Relaxed structures from a DFT study of these cases:
- isopropoxodimethylaluminium adsorbed on a full inhibitor layer of bis(dimethylamino)dimethylsilane (bound by SiMe2(NMe2)2 → SiC4H12N* + C2H6N*; 1.3 per nm²) on bare W(110)
- the reaction AlMe2(OiPr) → AlC4H10O* + CH3* (AlMe2(OiPr) = isopropoxodimethylaluminium) at a full inhibitor layer of bis(dimethylamino)dimethylsilane (bound by SiMe2(NMe2)2 → SiC4H12N* + C2H6N*; 1.3 per nm²) on bare W(110)
- the reaction [C2H6N]* + AlMe2(OiPr) → Me* + [C2H6N]AlMe(OiPr) (AlMe2(OiPr) = isopropoxodimethylaluminium) at a full inhibitor layer of bis(dimethylamino)dimethylsilane (bound by SiMe2(NMe2)2 → SiC4H12N* + C2H6N*; 1.3 per nm²) on bare W(110)
- the reaction AlMe2(OiPr) → AlMe(OiPr)* + Me* (AlMe2(OiPr) = isopropoxodimethylaluminium) at a full inhibitor layer of bis(dimethylamino)dimethylsilane (bound by SiMe2(NMe2)2 → SiC4H12N* + C2H6N*; 1.3 per nm²) on bare W(110)
- isopropoxodimethylaluminium adsorbed on a full inhibitor layer of bis(dimethylamino)dimethylsilane (bound by SiMe2(NMe2)2 → SiC4H12N* + C2H6N*; 1.3 per nm²), less one molecule per cell, on bare W(110)
- the reaction AlMe2(OiPr) → AlC4H10O* + CH3* (AlMe2(OiPr) = isopropoxodimethylaluminium) at a full inhibitor layer of bis(dimethylamino)dimethylsilane (bound by SiMe2(NMe2)2 → SiC4H12N* + C2H6N*; 1.3 per nm²), less one molecule per cell, on bare W(110)

They can include metastable forms and reference structures, such as a clean host or a free molecule. Learned potentials proposed many of the starting structures, and made any amorphous part.

A slab (AlC17H49N4OSi2W84), relaxed in r2SCAN+rVV10 with the first 42 atoms held:
158
Lattice="12.9382 0 0 -5.9863 11.47 0 0 0 27.5" pbc="T T F"
W 3.862 0.273 6
W 11.586 0.819 6
W 6.373 1.365 6
W 1.159 1.912 6
W 8.883 2.458 6
W 3.669 3.004 6
W -1.545 3.55 6
W 6.179 4.096 6
W 0.965 4.643 6
W 8.69 5.189 6
W 3.476 5.735 6
W -1.738 6.281 6
W 5.986 6.827 6
W 0.772 7.374 6
W 8.497 7.92 6
W 3.283 8.466 6
W -1.931 9.012 6
W 5.793 9.558 6
W 0.579 10.104 6
W -4.635 10.651 6
W 3.09 11.197 6
W 0 0 8.235
W 7.724 0.546 8.235
W 2.51 1.092 8.235
W 10.235 1.639 8.235
W 5.021 2.185 8.235
W -0.193 2.731 8.235
W 7.531 3.277 8.235
W 2.317 3.823 8.235
W 10.042 4.37 8.235
W 4.828 4.916 8.235
W -0.386 5.462 8.235
W 7.338 6.008 8.235
W 2.124 6.554 8.235
W -3.09 7.101 8.235
W 4.635 7.647 8.235
W -0.579 8.193 8.235
W 7.145 8.739 8.235
W 1.931 9.285 8.235
W -3.283 9.832 8.235
W 4.441 10.378 8.235
W -0.772 10.924 8.235
W 3.871 0.27 10.447
W 11.574 0.796 10.473
W 6.381 1.381 10.497
W 1.15 1.931 10.463
W 8.874 2.443 10.479
W 3.668 2.994 10.48
W -1.544 3.55 10.45
W 6.184 4.101 10.492
W 0.972 4.644 10.476
W 8.689 5.197 10.485
W 3.47 5.718 10.479
W -1.728 6.298 10.475
W 5.988 6.835 10.462
W 0.786 7.381 10.46
W 8.484 7.908 10.477
W 3.298 8.479 10.469
W -1.933 9.003 10.472
W 5.79 9.557 10.471
W 0.572 10.108 10.472
W -4.639 10.649 10.464
W 3.075 11.192 10.487
W 2.505 1.088 12.632
W 10.239 1.633 12.593
W -0.199 2.695 12.6
W 10.096 4.374 12.579
W 4.789 4.917 12.59
W -0.359 5.457 12.585
W 2.107 6.583 12.612
W 4.643 7.633 12.596
W 7.164 8.711 12.623
W 1.896 9.281 12.643
W -3.309 9.858 12.597
W -0.794 10.93 12.583
W 6.954 11.458 12.615
W 7.728 0.579 12.743
W 5.008 2.203 12.692
W 7.497 3.316 12.709
W 7.419 6.017 12.713
W -3.044 7.091 12.726
W -0.605 8.224 12.726
W 2.293 3.836 12.8
W 4.468 10.376 12.78
N 7.606 4.683 14.469
N -1.826 7.696 14.481
H 9.762 4.576 14.717
H 7.712 1.442 14.759
H -1.018 5.763 14.825
H -2.799 9.583 14.82
Si 3.018 1.993 14.9
H 5.554 4.728 14.948
Si 2.514 10.356 14.868
H 5.596 2.398 14.996
N 4.358 10.32 15.047
H 0.273 2.629 15.088
N 2.158 3.62 15.096
H 4.317 8.201 15.178
C 8.821 4.694 15.288
H 10.709 0.913 15.369
C 6.52 4.855 15.443
C -1.249 6.685 15.38
C -2.313 8.761 15.371
C 7.926 0.601 15.469
H 0.228 4.363 15.486
H 5.905 8.945 15.462
C 0.792 3.442 15.618
H 3.791 4.876 15.568
C 4.833 9.054 15.636
H 6.109 11.322 15.627
C 4.748 2.134 15.653
H 2.203 5.608 15.777
H 8.92 5.644 15.83
C 5.025 11.413 15.768
C 2.777 4.683 15.902
H 6.557 5.859 15.884
H -0.335 7.056 15.855
H -1.492 9.218 15.941
H 7.005 0.458 16.034
H 8.802 3.866 16.011
H 1.181 0.698 16.087
H 8.685 1.024 16.131
H 4.973 1.147 16.062
H 2.146 8.202 16.127
H -3.05 8.363 16.077
H 6.589 4.113 16.248
H -1.96 6.398 16.166
C 2.236 0.897 16.274
C 1.869 9.247 16.267
H 0.779 9.306 16.259
H -3.182 11.434 16.252
H 4.761 2.858 16.473
H 7.815 9.358 16.596
H 0.812 3.184 16.686
H 4.639 9.034 16.717
H 4.802 11.364 16.843
H 2.784 4.411 16.968
H 2.383 1.419 17.229
H 2.224 9.59 17.247
H -0.361 11.012 17.604
C 7.787 9.361 17.69
H 8.3 8.454 18.025
H 6.738 9.274 17.985
Al -4.29 10.938 18.45
H -0.129 1.262 18.679
C -0.303 11.125 18.688
H 4.141 1.132 18.811
O -2.636 10.691 18.818
H 6.486 0.358 18.922
H -0.055 10.149 19.112
C 4.345 0.13 19.231
C 0.694 0.912 19.311
H 1.311 1.783 19.551
H 0.242 0.578 20.252
C 4.359 0.244 20.748
H 3.393 0.596 21.115
H 5.13 0.941 21.084
H -1.428 10.735 21.187

A slab (AlC17H49N4OSi2W84), relaxed in r2SCAN+rVV10 with the first 42 atoms held:
158
Lattice="12.9382 0 0 -5.9863 11.47 0 0 0 27.5" pbc="T T F"
W 3.862 0.273 6
W 11.586 0.819 6
W 6.373 1.365 6
W 1.159 1.912 6
W 8.883 2.458 6
W 3.669 3.004 6
W -1.545 3.55 6
W 6.179 4.096 6
W 0.965 4.643 6
W 8.69 5.189 6
W 3.476 5.735 6
W -1.738 6.281 6
W 5.986 6.827 6
W 0.772 7.374 6
W 8.497 7.92 6
W 3.283 8.466 6
W -1.931 9.012 6
W 5.793 9.558 6
W 0.579 10.104 6
W -4.635 10.651 6
W 3.09 11.197 6
W 0 0 8.235
W 7.724 0.546 8.235
W 2.51 1.092 8.235
W 10.235 1.639 8.235
W 5.021 2.185 8.235
W -0.193 2.731 8.235
W 7.531 3.277 8.235
W 2.317 3.823 8.235
W 10.042 4.37 8.235
W 4.828 4.916 8.235
W -0.386 5.462 8.235
W 7.338 6.008 8.235
W 2.124 6.554 8.235
W -3.09 7.101 8.235
W 4.635 7.647 8.235
W -0.579 8.193 8.235
W 7.145 8.739 8.235
W 1.931 9.285 8.235
W -3.283 9.832 8.235
W 4.441 10.378 8.235
W -0.772 10.924 8.235
W 3.871 0.271 10.447
W -1.543 3.55 10.45
W 11.574 0.796 10.473
W 6.38 1.381 10.497
W 1.151 1.931 10.463
W 8.874 2.443 10.48
W 3.668 2.994 10.48
W 6.184 4.1 10.492
W 0.972 4.644 10.475
W 8.688 5.197 10.484
W 3.47 5.718 10.479
W -1.728 6.297 10.473
W 5.988 6.835 10.462
W 0.787 7.382 10.46
W 8.483 7.908 10.476
W 3.299 8.48 10.469
W -1.932 9.003 10.471
W 5.79 9.556 10.471
W 0.573 10.108 10.473
W -4.64 10.649 10.464
W 3.075 11.191 10.488
W 2.503 1.089 12.633
W 10.237 1.634 12.593
W -0.199 2.695 12.6
W 10.096 4.374 12.579
W 4.79 4.92 12.59
W -0.359 5.455 12.583
W 2.109 6.584 12.611
W 4.645 7.635 12.597
W 7.162 8.71 12.625
W -3.309 9.858 12.595
W -0.796 10.931 12.583
W 6.952 11.458 12.614
W 7.725 0.579 12.742
W 5.007 2.203 12.694
W 7.498 3.316 12.711
W 7.421 6.017 12.714
W -3.043 7.088 12.72
W -0.602 8.224 12.722
W 1.901 9.28 12.65
W 2.292 3.838 12.799
W 4.466 10.376 12.785
N 7.613 4.681 14.468
N -1.825 7.682 14.472
H 9.771 4.556 14.712
H 7.664 1.423 14.774
H -1.017 5.751 14.818
H -2.783 9.577 14.811
Si 3.023 2.014 14.895
Si 2.521 10.353 14.876
H 5.603 2.407 14.991
H 5.563 4.733 14.954
H 0.274 2.655 15.093
N 2.164 3.64 15.092
N 4.367 10.367 15.053
H 4.395 8.252 15.24
H 10.645 0.979 15.333
C 8.83 4.688 15.284
C 6.531 4.858 15.446
C -1.242 6.675 15.37
C -2.311 8.746 15.361
C 7.887 0.582 15.478
H 0.239 4.388 15.494
H 5.959 9.052 15.494
C 4.751 2.152 15.648
C 0.8 3.464 15.621
H 3.798 4.898 15.554
H 6.081 11.443 15.613
C 4.884 9.131 15.673
C 10.981 0.028 15.75
H 2.212 5.629 15.77
H 8.938 5.64 15.82
H -0.324 7.049 15.837
C 2.787 4.704 15.894
H 6.572 5.863 15.886
H -1.485 9.19 15.931
H 6.959 0.407 16.024
H 8.808 3.864 16.011
H 1.178 0.737 16.098
H 4.973 1.17 16.07
H -3.057 8.35 16.059
H 8.621 1.017 16.162
H -1.948 6.391 16.163
H 2.176 8.203 16.16
H -3.194 11.458 16.244
C 2.236 0.929 16.271
H 6.6 4.117 16.252
H 0.818 9.32 16.314
C 1.909 9.251 16.296
H 4.763 2.885 16.459
H 0.825 3.206 16.689
H 7.948 9.498 16.699
H 4.698 9.137 16.755
H 4.771 11.464 16.826
H 2.799 4.433 16.959
H 2.405 1.46 17.218
H 2.291 9.599 17.263
H -1.317 10.75 17.426
C 7.98 9.491 17.793
H -4.41 8.592 18.092
H 6.949 9.365 18.138
C -1.33 10.715 18.532
Al -4.191 11.137 18.538
H -1.964 8.646 18.572
H -0.205 8.86 18.595
H 5.651 1.153 18.7
H -0.21 1.256 18.688
H 0.771 11.235 18.66
C 5.794 0.122 19.032
C -1.152 9.265 18.959
O -2.548 11.233 19.003
C 0.632 1.01 19.344
H 1.159 1.942 19.569
H -1.162 9.201 20.05
H 5.814 0.114 20.124
H 0.197 0.657 20.284

A slab (AlC17H49N4OSi2W84), relaxed in r2SCAN+rVV10 with the first 42 atoms held:
158
Lattice="12.9382 0 0 -5.9863 11.47 0 0 0 27.5" pbc="T T F"
W 3.862 0.273 6
W 11.586 0.819 6
W 6.373 1.365 6
W 1.159 1.912 6
W 8.883 2.458 6
W 3.669 3.004 6
W -1.545 3.55 6
W 6.179 4.096 6
W 0.965 4.643 6
W 8.69 5.189 6
W 3.476 5.735 6
W -1.738 6.281 6
W 5.986 6.827 6
W 0.772 7.374 6
W 8.497 7.92 6
W 3.283 8.466 6
W -1.931 9.012 6
W 5.793 9.558 6
W 0.579 10.104 6
W -4.635 10.651 6
W 3.09 11.197 6
W 0 0 8.235
W 7.724 0.546 8.235
W 2.51 1.092 8.235
W 10.235 1.639 8.235
W 5.021 2.185 8.235
W -0.193 2.731 8.235
W 7.531 3.277 8.235
W 2.317 3.823 8.235
W 10.042 4.37 8.235
W 4.828 4.916 8.235
W -0.386 5.462 8.235
W 7.338 6.008 8.235
W 2.124 6.554 8.235
W -3.09 7.101 8.235
W 4.635 7.647 8.235
W -0.579 8.193 8.235
W 7.145 8.739 8.235
W 1.931 9.285 8.235
W -3.283 9.832 8.235
W 4.441 10.378 8.235
W -0.772 10.924 8.235
W 3.878 0.268 10.431
W 11.578 0.816 10.46
W 6.379 1.389 10.475
W 1.148 1.923 10.476
W 8.876 2.45 10.472
W 3.668 2.996 10.475
W -1.543 3.547 10.455
W 6.183 4.114 10.486
W 0.971 4.637 10.471
W 8.691 5.192 10.479
W 3.475 5.726 10.494
W -1.728 6.289 10.468
W 5.989 6.849 10.489
W 0.791 7.385 10.467
W 8.499 7.896 10.457
W 3.288 8.469 10.49
W -1.928 9.003 10.466
W 5.791 9.548 10.467
W 0.59 10.107 10.49
W -4.642 10.644 10.463
W 3.079 11.182 10.492
W 2.512 1.085 12.641
W 10.244 1.631 12.612
W 5.004 2.213 12.644
W -0.2 2.697 12.61
W 10.086 4.38 12.586
W 4.795 4.911 12.593
W -0.367 5.449 12.585
W 2.092 6.532 12.596
W -3.26 9.87 12.561
W -0.797 10.958 12.578
W 7.681 0.592 12.711
W 7.519 3.338 12.706
W 7.414 6.014 12.734
W -3.052 7.105 12.699
W -0.625 8.222 12.695
W 7.138 8.772 12.67
W 1.891 9.275 12.747
W 4.391 10.4 12.652
W 6.956 11.455 12.671
W 2.292 3.818 12.818
W 4.607 7.632 12.757
N 7.658 4.575 14.494
N -1.892 7.793 14.463
H 7.186 1.446 14.561
H 9.822 4.799 14.632
H 1.276 8.531 14.587
C 7.028 10.006 14.61
H 7.079 11.17 14.602
H -2.738 9.776 14.685
H 3.685 7.432 14.794
Si 2.875 10.725 14.811
H -1.121 5.881 14.932
Al 6.526 7.531 14.879
Si 2.801 1.868 15.004
H 5.341 2.224 15.057
H 0.115 2.759 15.053
N 2.083 3.583 15.089
H 5.646 4.383 15.076
C 8.914 4.618 15.249
H -5.035 9.849 15.247
H 6.127 9.893 15.233
C 7.774 0.787 15.259
H 11.209 0.802 15.297
C -2.429 8.891 15.279
C 1.733 9.258 15.333
H 0.22 4.506 15.403
C -1.383 6.817 15.438
C 4.604 7.514 15.413
C 6.634 4.404 15.535
C 0.695 3.54 15.573
H 3.819 4.664 15.576
C 4.535 1.927 15.742
H 8.433 1.497 15.762
H 9.073 3.685 15.806
H 2.312 5.566 15.75
C 2.784 4.588 15.896
H 8.906 5.469 15.94
H -0.493 7.207 15.949
H -3.288 8.548 15.869
H 0.861 9.654 15.857
H 7.015 0.43 15.957
H 4.756 0.899 16.043
H 4.481 8.426 16.004
H 2.285 8.571 15.974
H -1.656 9.294 15.952
H 6.782 3.46 16.073
H 4.556 6.638 16.066
H -2.142 6.581 16.195
N 3.999 10.818 16.209
C 10.835 0.523 16.287
H 0.857 0.828 16.304
H 6.691 5.219 16.266
O 7.489 7.438 16.319
C 1.934 0.939 16.418
H -3.621 11.406 16.482
H 4.619 2.568 16.626
H 0.661 3.301 16.644
H 10.307 1.398 16.709
H 11.696 0.328 16.938
H 2.748 4.33 16.964
H 2.133 1.442 17.373
H 6.164 9.442 17.481
C 3.449 10.563 17.536
H 2.914 9.616 17.579
C 7.127 7.518 17.682
H 6.173 6.987 17.848
H 7.869 9.525 17.949
H 2.762 11.361 17.868
C 6.937 8.971 18.092
H 8.309 5.79 18.234
H 4.262 10.516 18.268
H -3.776 7.337 18.353
C 8.202 6.839 18.517
H 6.643 9.048 19.142
H 7.964 6.887 19.581

A slab (AlC17H49N4OSi2W84), relaxed in r2SCAN+rVV10 with the first 42 atoms held:
158
Lattice="12.9382 0 0 -5.9863 11.47 0 0 0 27.5" pbc="T T F"
W 3.862 0.273 6
W 11.586 0.819 6
W 6.373 1.365 6
W 1.159 1.912 6
W 8.883 2.458 6
W 3.669 3.004 6
W -1.545 3.55 6
W 6.179 4.096 6
W 0.965 4.643 6
W 8.69 5.189 6
W 3.476 5.735 6
W -1.738 6.281 6
W 5.986 6.827 6
W 0.772 7.374 6
W 8.497 7.92 6
W 3.283 8.466 6
W -1.931 9.012 6
W 5.793 9.558 6
W 0.579 10.104 6
W -4.635 10.651 6
W 3.09 11.197 6
W 0 0 8.235
W 7.724 0.546 8.235
W 2.51 1.092 8.235
W 10.235 1.639 8.235
W 5.021 2.185 8.235
W -0.193 2.731 8.235
W 7.531 3.277 8.235
W 2.317 3.823 8.235
W 10.042 4.37 8.235
W 4.828 4.916 8.235
W -0.386 5.462 8.235
W 7.338 6.008 8.235
W 2.124 6.554 8.235
W -3.09 7.101 8.235
W 4.635 7.647 8.235
W -0.579 8.193 8.235
W 7.145 8.739 8.235
W 1.931 9.285 8.235
W -3.283 9.832 8.235
W 4.441 10.378 8.235
W -0.772 10.924 8.235
W 3.877 0.256 10.439
W -1.541 3.551 10.447
W 11.571 0.808 10.453
W 6.362 1.394 10.452
W 1.148 1.93 10.459
W 8.869 2.452 10.468
W 3.665 3 10.473
W 6.182 4.106 10.488
W 0.975 4.646 10.464
W 8.688 5.195 10.482
W 3.473 5.718 10.484
W -1.733 6.294 10.468
W 5.986 6.847 10.492
W 0.795 7.392 10.471
W 8.49 7.91 10.49
W 3.3 8.483 10.5
W -1.928 9 10.463
W 5.798 9.559 10.481
W 0.586 10.104 10.484
W -4.639 10.643 10.47
W 3.085 11.178 10.487
W 0.025 0.001 12.626
W 7.699 0.576 12.642
W 2.542 1.139 12.62
W 10.232 1.648 12.587
W -0.174 2.706 12.584
W 10.087 4.392 12.566
W 4.808 4.913 12.607
W -0.354 5.455 12.576
W 2.131 6.547 12.586
W -3.329 9.891 12.619
W -0.821 10.932 12.59
W 5.036 2.206 12.655
W 7.524 3.274 12.722
W -3.03 7.113 12.73
W 4.658 7.646 12.67
W -0.616 8.214 12.688
W 7.157 8.696 12.716
W 4.432 10.407 12.746
W 2.307 3.821 12.823
W 7.414 5.983 12.763
W 1.897 9.276 12.757
C -4.989 10.086 14.325
N 7.758 4.484 14.497
N -1.689 7.626 14.492
H 9.969 4.446 14.596
H 1.683 8.317 14.626
H -3.907 10.312 14.565
H -5.461 11.097 14.578
H -1.05 5.598 14.663
H 9.983 1.722 14.772
Si 2.328 10.976 14.847
Si 2.872 1.856 14.994
Al 6.467 7.215 15.045
H -2.08 9.641 15.034
N 4.173 11.068 15.005
H 5.451 2.071 15.082
H 0.167 2.744 15.073
N 2.13 3.554 15.091
H 11.618 1.108 15.238
H 5.777 4.307 15.193
C 9.041 4.549 15.204
H 7.659 9.461 15.179
C -1.138 6.518 15.273
C 1.833 9.18 15.342
C 10.545 0.965 15.368
H 0.288 4.469 15.494
H 3.862 4.65 15.504
C -2.039 8.653 15.498
C 0.759 3.498 15.613
C 6.791 4.259 15.584
H 9.132 5.505 15.726
H -0.16 6.777 15.698
H 3.896 7.085 15.724
H 4.627 9.16 15.703
C 4.599 1.891 15.753
H 2.36 5.527 15.77
H 0.87 9.281 15.846
H 9.118 3.72 15.922
C 2.849 4.554 15.878
H 6.942 3.272 16.032
H -3.006 8.418 15.957
H 2.572 8.784 16.041
C 4.803 10.187 15.985
H 5.881 10.364 16.001
H 4.742 0.873 16.127
H -1.808 6.231 16.095
C 4.863 6.987 16.219
O 7.771 7.403 16.221
H 0.927 0.801 16.336
H -1.271 8.691 16.283
C 7.726 0.353 16.446
C 2.006 0.926 16.424
H 10.267 1.188 16.407
H 7.872 1.433 16.425
H 6.926 5.005 16.377
H -3.536 11.402 16.517
H 6.661 0.166 16.576
H 4.694 2.578 16.6
H 0.754 3.223 16.675
H 4.89 5.999 16.683
H 2.872 4.286 16.944
H 4.899 7.71 17.041
H 4.413 10.365 16.998
H 2.263 11.41 17.316
H 2.213 1.457 17.362
C 7.691 7.422 17.635
H 6.779 9.383 17.749
H -4.392 9.396 17.805
H 8.882 5.63 17.924
H -3.126 7.139 17.937
H 6.77 6.919 17.967
C 7.653 8.859 18.137
C 8.871 6.674 18.241
H 7.616 8.896 19.228
H 8.817 6.694 19.332

A slab (C12H36N4Si2W84), relaxed in r2SCAN+rVV10 with the first 42 atoms held:
138
Lattice="12.9382 0 0 -5.9863 11.47 0 0 0 25" pbc="T T F"
W 3.862 0.273 6
W 11.586 0.819 6
W 6.373 1.365 6
W 1.159 1.912 6
W 8.883 2.458 6
W 3.669 3.004 6
W -1.545 3.55 6
W 6.179 4.096 6
W 0.965 4.643 6
W 8.69 5.189 6
W 3.476 5.735 6
W -1.738 6.281 6
W 5.986 6.827 6
W 0.772 7.374 6
W 8.497 7.92 6
W 3.283 8.466 6
W -1.931 9.012 6
W 5.793 9.558 6
W 0.579 10.104 6
W -4.635 10.651 6
W 3.09 11.197 6
W 0 0 8.235
W 7.724 0.546 8.235
W 2.51 1.092 8.235
W 10.235 1.639 8.235
W 5.021 2.185 8.235
W -0.193 2.731 8.235
W 7.531 3.277 8.235
W 2.317 3.823 8.235
W 10.042 4.37 8.235
W 4.828 4.916 8.235
W -0.386 5.462 8.235
W 7.338 6.008 8.235
W 2.124 6.554 8.235
W -3.09 7.101 8.235
W 4.635 7.647 8.235
W -0.579 8.193 8.235
W 7.145 8.739 8.235
W 1.931 9.285 8.235
W -3.283 9.832 8.235
W 4.441 10.378 8.235
W -0.772 10.924 8.235
W 3.871 0.27 10.446
W -1.544 3.551 10.449
W 11.574 0.797 10.472
W 6.381 1.38 10.498
W 1.151 1.932 10.462
W 8.875 2.443 10.48
W 3.668 2.993 10.48
W 6.184 4.1 10.492
W 0.972 4.644 10.476
W 8.689 5.198 10.485
W 3.47 5.717 10.479
W -1.728 6.298 10.474
W 5.988 6.835 10.462
W 0.788 7.383 10.461
W 8.483 7.908 10.477
W 3.298 8.479 10.469
W -1.932 9.003 10.473
W 5.79 9.555 10.471
W 0.573 10.106 10.474
W -4.639 10.649 10.463
W 3.075 11.19 10.489
W 2.504 1.09 12.633
W 10.235 1.637 12.592
W -0.2 2.698 12.597
W 10.097 4.38 12.579
W 4.789 4.919 12.589
W -0.359 5.457 12.584
W 2.108 6.58 12.612
W 4.643 7.636 12.597
W 7.159 8.711 12.625
W -3.312 9.86 12.594
W -0.795 10.931 12.581
W -5.983 11.462 12.61
W 7.724 0.58 12.734
W 5.003 2.203 12.697
W 7.495 3.312 12.71
W 7.42 6.017 12.715
W -3.044 7.094 12.726
W -0.603 8.226 12.728
W 1.91 9.278 12.656
W 2.292 3.834 12.803
W 4.464 10.376 12.786
N 7.607 4.676 14.469
N -1.839 7.713 14.484
H 9.762 4.556 14.717
H 7.618 1.388 14.801
H -1.05 5.78 14.848
H -2.748 9.638 14.797
Si 2.99 1.981 14.93
H 5.555 4.718 14.948
Si 2.548 10.348 14.879
H 5.576 2.402 14.987
H 0.259 2.653 15.074
N 2.15 3.631 15.087
N 4.394 10.456 15.055
H 10.521 1.093 15.25
C 8.821 4.678 15.287
H 4.572 8.359 15.326
C 6.521 4.844 15.443
C -1.272 6.707 15.394
C -2.334 8.785 15.359
H 12.02 0.208 15.537
C 7.845 0.544 15.497
H 0.223 4.391 15.459
H 6.072 9.275 15.542
C 0.78 3.466 15.601
H 3.787 4.881 15.559
C 10.937 0.184 15.694
C 4.732 2.14 15.651
C 4.993 9.286 15.726
H 2.203 5.621 15.758
H 8.925 5.626 15.832
C 2.771 4.693 15.89
H 6.556 5.847 15.887
H -0.354 7.076 15.865
H 6.906 0.322 16.004
H 8.798 3.848 16.007
H -3.125 8.41 16.021
H -1.521 9.203 15.971
H 1.156 0.685 16.118
H 4.963 1.157 16.066
H 8.54 0.986 16.216
H 6.59 4.098 16.245
H -1.986 6.435 16.184
H 2.332 8.184 16.164
C 2.206 0.913 16.295
H 0.904 9.209 16.302
C 1.996 9.213 16.297
H -3.239 11.434 16.325
H 4.75 2.87 16.464
H 0.792 3.211 16.67
H 10.73 0.181 16.775
H 4.804 9.325 16.807
H 2.774 4.426 16.957
H 2.312 1.392 17.277
H 2.345 9.586 17.268

A slab (AlC17H49N4OSi2W84), relaxed in r2SCAN+rVV10 with the first 42 atoms held:
158
Lattice="12.9382 0 0 -5.9863 11.47 0 0 0 27.5" pbc="T T F"
W 3.862 0.273 6
W 11.586 0.819 6
W 6.373 1.365 6
W 1.159 1.912 6
W 8.883 2.458 6
W 3.669 3.004 6
W -1.545 3.55 6
W 6.179 4.096 6
W 0.965 4.643 6
W 8.69 5.189 6
W 3.476 5.735 6
W -1.738 6.281 6
W 5.986 6.827 6
W 0.772 7.374 6
W 8.497 7.92 6
W 3.283 8.466 6
W -1.931 9.012 6
W 5.793 9.558 6
W 0.579 10.104 6
W -4.635 10.651 6
W 3.09 11.197 6
W 0 0 8.235
W 7.724 0.546 8.235
W 2.51 1.092 8.235
W 10.235 1.639 8.235
W 5.021 2.185 8.235
W -0.193 2.731 8.235
W 7.531 3.277 8.235
W 2.317 3.823 8.235
W 10.042 4.37 8.235
W 4.828 4.916 8.235
W -0.386 5.462 8.235
W 7.338 6.008 8.235
W 2.124 6.554 8.235
W -3.09 7.101 8.235
W 4.635 7.647 8.235
W -0.579 8.193 8.235
W 7.145 8.739 8.235
W 1.931 9.285 8.235
W -3.283 9.832 8.235
W 4.441 10.378 8.235
W -0.772 10.924 8.235
W -4.642 10.663 10.435
W 3.87 0.294 10.484
W 11.573 0.798 10.475
W 6.383 1.369 10.472
W 1.16 1.922 10.472
W 8.872 2.459 10.458
W 3.659 2.998 10.469
W -1.551 3.529 10.469
W 6.172 4.1 10.494
W 0.955 4.644 10.451
W 8.699 5.204 10.506
W 3.473 5.727 10.471
W -1.733 6.291 10.486
W 5.994 6.837 10.467
W 0.789 7.384 10.452
W 8.49 7.904 10.491
W 3.308 8.494 10.468
W -1.946 8.99 10.472
W 5.794 9.549 10.47
W 0.576 10.113 10.476
W 3.095 11.202 10.479
W -0.223 2.712 12.606
W 10.098 4.366 12.597
W 4.817 4.918 12.612
W -0.374 5.465 12.586
W 2.141 6.551 12.561
W 4.685 7.627 12.603
W 7.175 8.685 12.633
W 1.961 9.299 12.648
W -3.3 9.822 12.571
W -0.81 10.928 12.634
W 6.952 11.453 12.558
W 7.675 0.602 12.654
W 2.484 1.098 12.704
W 10.198 1.585 12.718
W 7.509 3.326 12.674
W 2.278 3.861 12.711
W 7.396 5.993 12.738
W -0.483 8.191 12.694
W 4.987 2.216 12.766
W 4.457 10.338 12.807
W -3.022 7.114 12.906
C 6.012 0.665 14.328
H 1.887 0.212 14.532
N 7.622 4.585 14.464
H 7.095 0.731 14.631
H 5.651 1.713 14.627
C 0.678 8.687 14.619
H 1.816 8.896 14.559
H 9.777 4.611 14.673
Al -2.096 9.023 14.736
Si 3.338 2.489 14.862
H 6.751 11.174 14.937
H 0.394 2.737 14.964
N 2.158 3.895 14.976
H 5.58 4.595 15
H 5.553 0.028 15.102
Si 10.034 0.61 15.129
N 4.791 10.366 15.088
C 8.846 4.344 15.221
H -0.89 6.379 15.238
N -2.789 7.256 15.158
H 0.735 7.77 15.218
H 6.667 9.407 15.181
C 2.346 0.911 15.288
H 0.358 9.491 15.286
H 0.169 4.454 15.358
H 3.653 5.341 15.392
H 2 5.951 15.374
H 8.912 3.297 15.528
C 0.828 3.592 15.498
C 6.561 4.509 15.469
C 6.21 10.368 15.451
H 4.554 8.325 15.556
C 2.63 5.1 15.672
H 8.098 6.872 15.664
H 3.044 0.253 15.809
H 3.097 9.305 15.797
C -1.763 6.486 15.884
H -4.32 8.521 15.928
C 4.176 9.3 15.895
H 1.518 1.17 15.951
H -0.721 1.518 16.046
H 6.598 3.547 15.997
C 8.944 7.476 15.996
H 8.888 4.973 16.117
H 1.854 11.08 16.058
H 6.67 5.313 16.212
H -2.092 5.484 16.168
O -1.804 9.861 16.219
C 8.581 0.358 16.34
C 11.171 1.573 16.328
H 10.896 2.631 16.336
H 8.054 1.304 16.503
H 6.345 10.535 16.531
C 4.179 2.622 16.573
H 0.857 3.336 16.569
H 4.921 1.835 16.729
H 4.639 3.582 16.789
H 2.561 4.974 16.761
H -1.455 7.002 16.803
H -3.778 7.257 17.047
H 4.432 9.428 16.955
H 9.001 0.057 17.305
H 11.07 1.189 17.35
H 3.378 2.465 17.304
C -1.795 9.644 17.611
H 0.326 9.222 17.684
H -2.068 8.601 17.832
H -3.816 10.371 17.854
H -0.092 10.923 17.93
H 3.42 0.121 18.142
C -0.395 9.896 18.152
C -2.826 10.539 18.284
H -0.357 9.749 19.234
H -2.873 10.337 19.356
